Relaxed crystal structures

NbSe5 (Cmcm), relaxed in optB86b-vdW:
{"group": "Cmcm", "cell": {"a": 3.517, "b": 13.503, "c": 12.519}, "sites": [["Nb", "4c", 0, 0.1989, 0.25], ["Se", "4c", 0, 0.8441, 0.25], ["Se", "8f", 0, 0.2929, 0.063], ["Se", "8f", 0, 0.4237, 0.6558]]}

Nb2Te (P4/nmm), relaxed in optB86b-vdW:
{"group": "P4/nmm", "origin": 2, "cell": {"a": 3.472, "c": 10.671}, "sites": [["Nb", "2c", 0.25, 0.25, 0.0703], ["Nb", "2c", 0.25, 0.25, 0.7828], ["Te", "2c", 0.25, 0.25, 0.3558]]}

Y3C2 (P-3m1), relaxed in optB86b-vdW:
{"group": "P-3m1", "cell": {"a": 3.609, "c": 9.081}, "sites": [["Y", "1a", 0, 0, 0], ["Y", "2d", "1/3", "2/3", 0.3013], ["C", "2d", "1/3", "2/3", 0.8256]]}

Sr3Ir (Pnma), relaxed in optB86b-vdW:
{"group": "Pnma", "cell": {"a": 8.043, "b": 9.899, "c": 6.842}, "sites": [["Sr", "4c", 0.0434, 0.25, 0.8575], ["Sr", "8d", 0.1673, 0.068, 0.3373], ["Ir", "4c", 0.8778, 0.25, 0.4561]]}

Sr2Ir (P-3m1), relaxed in optB86b-vdW:
{"group": "P-3m1", "cell": {"a": 4.367, "c": 6.618}, "sites": [["Ir", "1a", 0, 0, 0], ["Sr", "2d", "1/3", "2/3", 0.2264]]}

Sr2Pt (R-3m), relaxed in optB86b-vdW:
{"group": "R-3m", "cell": {"a": 4.401, "c": 19.913}, "sites": [["Pt", "3a", 0, 0, 0], ["Sr", "6c", 0, 0, 0.2541]]}

Nb3Te2 (I4/mmm), relaxed in optB86b-vdW:
{"group": "I4/mmm", "cell": {"a": 3.495, "c": 18.336}, "sites": [["Nb", "2a", 0, 0, 0], ["Nb", "4e", 0, 0, 0.4185], ["Te", "4e", 0, 0, 0.1639]]}
